Relaxed structures from a DFT study of the midpoint of the slip by 1/3[1-100] on (0001) in a random hcp Ru0.917Ti0.083 alloy

They can include metastable forms and reference structures, such as a clean host or a free molecule. Learned potentials proposed many of the starting structures, and made any amorphous part.

The alloy (Ru66Ti6), relaxed in r2SCAN with the slip held at 50% of its length:
72
Lattice="8.1359 -4.6973 0 0 9.3945 0 0.678 0.3914 12.9601" pbc="T T T"
Ti 1.345 0.744 0.964
Ru 5.415 -1.584 1.074
Ru 8.16 -1.569 1.087
Ru 4.068 0.776 1.06
Ru 6.77 0.772 1.089
Ru 2.71 3.132 1.076
Ru 5.43 3.138 1.083
Ru 8.128 3.123 1.084
Ru 1.361 5.484 1.092
Ru 4.061 5.497 1.073
Ru 6.773 5.478 1.101
Ru 2.732 7.819 1.114
Ru 8.15 -3.129 3.232
Ru 4.065 -0.805 3.192
Ru 6.789 -0.791 3.186
Ru 5.451 1.588 3.203
Ru 8.139 1.571 3.19
Ru 1.333 3.919 3.227
Ru 4.087 3.915 3.188
Ru 6.792 3.899 3.213
Ru 2.71 6.266 3.225
Ru 1.369 8.604 3.237
Ti 2.757 1.591 3.288
Ru 5.429 6.265 3.254
Ru 5.4 -1.575 5.349
Ru 4.061 5.481 5.337
Ru 8.145 -1.589 5.374
Ru 1.346 0.778 5.391
Ru 4.059 0.758 5.39
Ti 6.774 0.776 5.369
Ru 2.703 3.148 5.42
Ru 5.421 3.143 5.367
Ru 8.13 3.144 5.403
Ru 1.362 5.474 5.368
Ru 6.774 5.468 5.372
Ru 2.716 7.829 5.396
Ru 8.147 -3.12 7.53
Ru 4.048 -0.795 7.511
Ru 6.786 -0.764 7.519
Ru 2.716 1.572 7.488
Ru 5.422 1.578 7.548
Ru 8.127 1.562 7.525
Ru 1.335 3.918 7.516
Ru 4.082 3.91 7.491
Ru 6.769 3.903 7.506
Ru 2.704 6.248 7.532
Ru 1.361 8.604 7.528
Ti 5.447 6.267 7.554
Ru 5.396 -1.589 9.643
Ru 8.103 -1.587 9.615
Ru 1.393 0.807 9.646
Ru 4.074 0.769 9.605
Ru 6.787 0.791 9.606
Ru 5.42 3.14 9.618
Ru 8.127 3.137 9.644
Ru 1.34 5.512 9.64
Ru 2.727 7.814 9.605
Ti 2.651 3.159 9.663
Ru 6.798 5.445 9.654
Ru 4.086 5.51 9.668
Ru 2.019 -0.435 11.87
Ru 7.487 -0.399 11.932
Ti 4.833 -0.348 11.868
Ru 0.641 1.989 11.886
Ru 3.333 1.987 11.908
Ru 6.111 2.007 11.902
Ru 4.742 4.283 11.923
Ru 6.087 6.594 11.941
Ru 3.372 6.668 11.946
Ru 2.043 4.35 11.974
Ru 7.485 4.321 11.971
Ru 0.66 6.638 11.957

The alloy (Ru66Ti6), relaxed in r2SCAN with the slip held at 50% of its length:
72
Lattice="8.1355 -4.697 0 0 9.3941 0 -0.678 -0.3914 12.963" pbc="T T T"
Ru 4.736 -1.945 1.246
Ru 6.087 0.382 1.25
Ru 2.041 2.732 1.227
Ru 7.448 2.723 1.232
Ru 0.699 5.05 1.199
Ti 3.374 5.083 1.188
Ru 7.451 -1.966 1.278
Ru 0.684 0.387 1.255
Ru 3.377 0.367 1.258
Ru 4.782 2.686 1.269
Ru 6.088 5.105 1.285
Ru 2.008 7.476 1.29
Ru 6.119 -1.174 3.349
Ti 7.488 1.205 3.261
Ru 7.47 -3.523 3.369
Ru 3.39 -1.184 3.358
Ru 2.031 1.181 3.37
Ru 4.745 1.175 3.368
Ru 0.68 3.519 3.357
Ru 3.387 3.523 3.361
Ru 6.072 3.521 3.353
Ru 2.053 5.887 3.368
Ru 4.758 5.874 3.412
Ru 0.689 8.231 3.377
Ru 4.723 -1.957 5.488
Ru 7.465 -1.969 5.481
Ru 0.664 0.383 5.496
Ru 3.372 0.375 5.48
Ru 2.03 2.743 5.527
Ru 7.452 2.747 5.516
Ru 4.757 2.76 5.512
Ru 0.684 5.081 5.518
Ru 3.379 5.085 5.453
Ru 6.107 5.083 5.498
Ru 2.029 7.434 5.515
Ti 6.066 0.381 5.596
Ru 0.672 3.529 7.624
Ru 3.402 3.52 7.628
Ru 7.489 -3.508 7.67
Ru 3.382 -1.167 7.65
Ru 6.122 -1.172 7.706
Ru 2.035 1.166 7.655
Ru 4.731 1.183 7.686
Ru 7.475 1.163 7.665
Ru 6.098 3.498 7.674
Ru 2.042 5.882 7.687
Ti 4.767 5.869 7.66
Ru 0.691 8.23 7.683
Ru 4.742 -1.952 9.823
Ru 7.455 -1.957 9.798
Ru 0.656 0.378 9.817
Ru 3.395 0.395 9.807
Ru 6.097 0.402 9.797
Ti 2.031 2.722 9.806
Ru 7.454 2.743 9.803
Ru 4.759 2.762 9.791
Ru 0.696 5.086 9.795
Ru 3.4 5.09 9.843
Ru 6.085 5.08 9.817
Ru 2.046 7.44 9.782
Ru 7.464 -3.477 11.928
Ru 6.098 -1.194 11.908
Ru 3.384 -1.15 11.894
Ru 2.034 1.141 11.927
Ru 7.454 1.118 11.892
Ru 4.732 1.199 11.893
Ru 0.673 3.551 11.897
Ru 2.009 5.905 11.901
Ru 4.706 5.894 11.909
Ru 0.695 8.197 11.911
Ru 3.362 3.501 11.958
Ti 6.159 3.565 12.002

The alloy (Ru66Ti6), relaxed in r2SCAN with the slip held at 50% of its length:
72
Lattice="8.1355 -4.697 0 0 9.3941 0 0 -0.7828 12.9658" pbc="T T T"
Ru 6.728 0.797 1.01
Ru 1.36 5.472 1.024
Ru 6.841 -3.927 1.109
Ru 2.701 -1.563 1.078
Ru 5.434 -1.555 1.082
Ru 8.11 -1.561 1.08
Ru 1.319 0.77 1.09
Ru 4.081 0.763 1.072
Ru 2.693 3.112 1.084
Ru 0.013 7.8 1.127
Ru 5.411 3.073 1.152
Ti 4.085 5.506 1.152
Ti 0.05 5.469 3.206
Ru 4.076 -1.554 3.375
Ru 6.777 -1.558 3.371
Ru 0.019 0.783 3.423
Ru 2.723 0.793 3.386
Ru 5.395 0.785 3.377
Ru 1.345 3.124 3.404
Ru 4.054 3.142 3.377
Ru 6.776 3.167 3.379
Ru 2.708 5.48 3.424
Ru 5.455 5.479 3.442
Ru 1.368 7.823 3.399
Ru 5.398 -2.353 5.491
Ru 1.348 -0.008 5.496
Ru 4.069 -0.014 5.486
Ti 6.749 0.003 5.537
Ru 0.005 2.338 5.501
Ru 2.709 2.347 5.514
Ru 8.128 2.346 5.527
Ru 5.429 2.363 5.495
Ru 1.347 4.695 5.502
Ru 4.065 4.688 5.478
Ru 6.771 4.698 5.512
Ru 2.709 7.044 5.502
Ru 4.057 -1.559 7.626
Ru 0.034 0.798 7.635
Ru 2.717 0.778 7.619
Ru 1.356 3.136 7.61
Ru 4.079 3.123 7.601
Ru 0.012 5.476 7.649
Ru 1.371 7.832 7.634
Ru 6.8 -1.559 7.664
Ru 5.407 0.782 7.662
Ru 6.784 3.105 7.658
Ru 2.708 5.487 7.663
Ti 5.445 5.489 7.658
Ru 8.122 -2.359 9.804
Ru 5.419 -2.332 9.828
Ru 1.339 -0.013 9.811
Ru 4.062 -0.012 9.82
Ru 6.775 0.009 9.779
Ti 2.728 2.338 9.791
Ru 5.44 2.353 9.784
Ru 1.369 4.695 9.799
Ru 4.066 4.712 9.847
Ru 6.774 4.692 9.798
Ru 2.716 7.047 9.776
Ru 0.008 7.058 9.801
Ru 4.061 -1.573 11.945
Ru 6.791 -1.564 11.921
Ru 0.017 0.801 11.947
Ru 5.411 0.78 11.908
Ru 8.129 0.784 11.912
Ru 1.367 3.127 11.941
Ru 2.716 5.486 11.924
Ru 5.423 5.497 11.927
Ru 1.35 7.838 11.935
Ru 2.705 0.776 11.959
Ru 4.037 3.149 11.952
Ti 6.763 3.148 11.99

The alloy (Ru66Ti6), relaxed in r2SCAN with the slip held at 50% of its length:
72
Lattice="8.1355 -4.697 0 0 9.3941 0 0.678 -0.3914 12.9626" pbc="T T T"
Ru 6.789 -3.911 1.105
Ru 5.4 -1.563 1.098
Ru 8.129 -1.557 1.117
Ru 1.347 0.777 1.112
Ru 4.071 0.777 1.124
Ru 6.785 0.792 1.078
Ru 2.687 3.123 1.108
Ru 8.114 3.116 1.113
Ru 1.367 5.461 1.086
Ti 4.093 5.453 1.126
Ru 2.694 7.823 1.125
Ru 5.436 3.093 1.155
Ru 5.45 -3.12 3.227
Ru 8.158 -3.1 3.194
Ru 4.058 -0.816 3.213
Ru 6.746 -0.814 3.186
Ru 1.373 -0.747 3.213
Ru 2.708 1.56 3.223
Ti 8.144 1.651 3.238
Ru 1.344 3.908 3.233
Ru 4.038 3.89 3.237
Ru 6.758 3.925 3.187
Ru 5.478 1.539 3.257
Ru 2.762 6.268 3.263
Ru 6.081 -1.986 5.512
Ru 4.704 0.388 5.505
Ru 0.681 2.719 5.509
Ru 6.13 2.772 5.494
Ru 1.985 5.095 5.492
Ru 4.698 5.092 5.451
Ru 7.456 5.079 5.521
Ru 3.395 -1.922 5.564
Ti 7.456 0.321 5.554
Ru 2.02 0.355 5.554
Ru 3.408 2.751 5.554
Ru 0.714 7.483 5.567
Ti 6.116 -3.519 7.591
Ru 4.752 -1.159 7.619
Ru 0.703 1.178 7.643
Ru 3.394 1.181 7.645
Ru 2.038 3.534 7.602
Ru 4.772 3.528 7.6
Ru 7.456 3.499 7.644
Ru 2.05 -1.173 7.651
Ru 7.48 -1.176 7.656
Ru 6.089 1.173 7.66
Ru 0.672 5.859 7.65
Ru 3.384 5.872 7.652
Ru 3.407 -1.953 9.757
Ru 6.097 -1.936 9.81
Ru 2.019 0.38 9.779
Ru 4.752 0.382 9.784
Ru 7.449 0.401 9.765
Ru 0.666 2.729 9.787
Ti 3.394 2.733 9.765
Ru 6.115 2.734 9.758
Ru 2.045 5.091 9.765
Ru 4.741 5.102 9.824
Ru 7.448 5.087 9.754
Ru 0.686 7.44 9.781
Ru 6.095 -3.503 11.884
Ru 2.051 -1.167 11.922
Ru 7.462 -1.172 11.929
Ru 6.09 1.169 11.938
Ru 2.031 3.524 11.935
Ru 4.707 3.539 11.945
Ti 7.451 3.54 11.916
Ru 0.679 5.856 11.945
Ru 3.386 5.882 11.905
Ru 4.728 -1.17 11.959
Ru 0.704 1.193 11.953
Ru 3.388 1.164 11.976

The alloy (Ru66Ti6), relaxed in r2SCAN with the slip held at 50% of its length:
72
Lattice="8.1355 -4.697 0 0 9.3941 0 -0.678 0.3914 12.9658" pbc="T T T"
Ru 6.797 -3.911 1.141
Ru 2.709 -1.552 1.116
Ru 5.408 -1.557 1.096
Ru 1.342 0.766 1.117
Ru 4.069 0.778 1.115
Ru 6.768 0.783 1.079
Ru -0.009 3.125 1.112
Ru 2.685 3.112 1.089
Ru 5.442 3.095 1.147
Ru 1.358 5.464 1.085
Ti 4.084 5.459 1.073
Ru -0.013 7.822 1.103
Ru 5.433 -3.127 3.25
Ru 6.789 -0.781 3.234
Ru 0.013 1.557 3.24
Ru 2.719 1.569 3.232
Ru 5.438 1.561 3.235
Ru 1.354 3.91 3.219
Ru 4.059 3.913 3.239
Ru 6.755 3.926 3.244
Ti 0.019 6.294 3.234
Ru 2.731 6.28 3.241
Ru 4.071 -0.773 3.253
Ru 1.364 8.603 3.255
Ru 5.424 -1.543 5.334
Ru 1.344 0.761 5.345
Ru 0.023 3.104 5.316
Ru 2.678 3.143 5.34
Ru 4.068 5.444 5.279
Ru 6.77 -3.891 5.379
Ru 4.049 0.79 5.351
Ru 5.406 3.138 5.371
Ru 1.364 5.496 5.366
Ru 2.696 7.816 5.369
Ru 0.002 7.866 5.377
Ti 6.768 0.72 5.566
Ti 4.747 -2.732 7.576
Ru 3.386 -0.405 7.65
Ru 2.045 1.945 7.642
Ru 0.64 4.316 7.633
Ru 3.408 4.295 7.593
Ru 7.491 -2.697 7.654
Ru 0.684 -0.381 7.673
Ru 4.768 1.933 7.651
Ru 7.493 1.985 7.708
Ru 6.129 4.272 7.669
Ru 2.022 6.654 7.682
Ru 6.094 -0.387 7.755
Ti 2.032 3.518 9.718
Ru 4.76 3.525 9.731
Ru 2.044 -1.173 9.767
Ru 4.731 -1.17 9.791
Ru 7.443 -1.187 9.782
Ru 0.671 1.182 9.773
Ru 3.402 1.176 9.772
Ru 6.097 1.194 9.81
Ru 7.455 3.525 9.791
Ru 0.691 5.868 9.788
Ru 3.396 5.874 9.79
Ru 6.096 5.857 9.779
Ru 4.739 -2.721 11.869
Ru 7.479 -2.723 11.916
Ru 0.698 -0.382 11.892
Ru 3.38 -0.387 11.934
Ru 6.102 -0.395 11.914
Ru 2.032 1.942 11.933
Ru 7.454 1.945 11.936
Ru 4.729 1.96 11.89
Ru 0.677 4.303 11.918
Ru 3.354 4.315 11.923
Ti 6.098 4.331 11.917
Ru 2.03 6.667 11.886

The alloy (Ru66Ti6), relaxed in r2SCAN with the slip held at 50% of its length:
72
Lattice="8.1355 -4.697 0 0 9.3941 0 0 0.7828 12.969" pbc="T T T"
Ru 1.359 5.459 1.045
Ru 5.406 -1.56 1.056
Ru 8.133 -1.57 1.102
Ru 1.35 0.771 1.08
Ru 4.06 0.779 1.079
Ru 6.769 0.782 1.056
Ru 2.69 3.116 1.067
Ru 5.439 3.099 1.136
Ru 8.118 3.125 1.077
Ti 4.091 5.457 1.083
Ru 6.797 5.485 1.098
Ru 2.702 7.835 1.093
Ru 4.065 -0.783 3.238
Ru 6.785 -0.791 3.209
Ru 0.009 1.571 3.225
Ru 5.435 1.563 3.233
Ru 1.356 3.905 3.242
Ru 6.754 3.924 3.209
Ti 0.039 6.296 3.174
Ru 2.725 6.277 3.244
Ru 2.717 1.568 3.265
Ru 4.055 3.906 3.257
Ru 5.43 6.271 3.283
Ru 1.375 8.619 3.263
Ru 4.067 5.48 5.348
Ru 5.394 -1.559 5.359
Ru 8.133 -1.576 5.378
Ru 1.357 0.773 5.37
Ru 4.065 0.771 5.384
Ru 2.699 3.129 5.38
Ru 8.127 3.128 5.374
Ru 5.437 3.153 5.386
Ru 1.342 5.467 5.401
Ru 6.776 5.484 5.37
Ru 2.718 7.826 5.391
Ti 6.747 0.769 5.504
Ru 0.059 1.56 7.448
Ru 4.047 -0.773 7.485
Ru 6.82 -0.81 7.533
Ru 2.714 1.577 7.507
Ru 5.411 1.58 7.531
Ru 1.316 3.901 7.462
Ru 4.094 3.906 7.454
Ru 6.776 3.931 7.486
Ru 0.03 6.282 7.522
Ru 2.69 6.267 7.494
Ru 1.386 8.621 7.496
Ti 5.428 6.241 7.561
Ti 2.715 3.943 9.715
Ru 6.831 -3.138 9.789
Ru 2.701 -0.766 9.808
Ru 5.423 -0.767 9.79
Ru 8.1 -0.774 9.849
Ru 4.081 1.544 9.814
Ru 6.76 1.544 9.803
Ru 1.324 1.567 9.802
Ru 5.45 3.895 9.764
Ru 1.364 6.252 9.795
Ru 4.054 6.278 9.828
Ru 0.015 8.61 9.783
Ru 5.42 -2.323 11.879
Ru 1.353 0.006 11.901
Ru 4.068 0.005 11.935
Ru 6.78 0.002 11.919
Ru 2.714 2.335 11.943
Ru 8.126 2.342 11.924
Ru 0.026 2.362 11.903
Ru 5.41 2.352 11.895
Ru 1.371 4.692 11.914
Ru 4.037 4.709 11.902
Ti 6.751 4.714 11.87
Ru 2.716 7.052 11.88

The alloy (Ru66Ti6), relaxed in r2SCAN with the slip held at 50% of its length:
72
Lattice="8.1355 -4.697 0 0 9.3941 0 0.678 0.3914 12.9612" pbc="T T T"
Ti 4.089 5.449 1.034
Ru 5.413 -1.568 1.073
Ru 8.133 -1.564 1.096
Ru 1.335 0.77 1.073
Ru 4.062 0.78 1.089
Ru 6.765 0.788 1.064
Ru 2.697 3.117 1.098
Ru 5.442 3.112 1.103
Ru 8.104 3.123 1.058
Ru 1.363 5.461 1.069
Ru 6.792 5.485 1.093
Ru 2.716 7.826 1.105
Ru 8.145 -3.123 3.212
Ru 4.067 -0.783 3.208
Ru 6.785 -0.792 3.184
Ru 2.713 1.566 3.215
Ru 5.43 1.573 3.223
Ti 8.174 1.602 3.165
Ru 1.356 3.898 3.226
Ru 4.061 3.903 3.222
Ru 6.751 3.923 3.189
Ru 2.732 6.282 3.237
Ru 1.371 8.621 3.221
Ru 5.429 6.262 3.263
Ru 4.064 5.471 5.317
Ru 5.401 -1.567 5.356
Ru 8.145 -1.581 5.372
Ru 1.344 0.781 5.37
Ru 4.05 0.768 5.368
Ru 2.709 3.134 5.413
Ru 8.129 3.143 5.392
Ru 5.429 3.159 5.39
Ru 1.359 5.468 5.383
Ru 6.79 5.474 5.371
Ru 2.708 7.829 5.399
Ti 6.737 0.766 5.46
Ru 8.163 -3.119 7.524
Ru 4.061 -0.786 7.499
Ru 6.803 -0.781 7.539
Ru 2.716 1.573 7.526
Ru 8.143 1.562 7.51
Ru 1.358 3.916 7.5
Ru 4.075 3.913 7.5
Ru 6.768 3.888 7.514
Ru 2.722 6.257 7.53
Ti 5.456 6.266 7.537
Ru 1.369 8.623 7.512
Ru 5.409 1.576 7.551
Ru 8.139 -1.586 9.632
Ru 5.398 -1.528 9.637
Ru 4.072 0.747 9.637
Ru 1.354 0.777 9.633
Ru 6.802 0.802 9.602
Ru 8.159 3.098 9.614
Ru 1.351 5.507 9.621
Ru 6.75 5.475 9.598
Ru 2.714 7.81 9.589
Ti 2.671 3.112 9.7
Ru 5.441 3.135 9.656
Ru 4.101 5.536 9.701
Ti 7.521 4.372 11.821
Ru 6.035 -2.708 11.895
Ru 2.068 -0.395 11.92
Ru 7.446 -0.413 11.918
Ru 6.083 1.943 11.915
Ru 0.684 1.997 11.93
Ru 4.715 4.273 11.893
Ru 3.353 6.689 11.91
Ru 4.764 -0.387 11.974
Ru 3.385 1.929 11.969
Ru 2.046 4.34 11.963
Ru 0.671 6.608 11.965
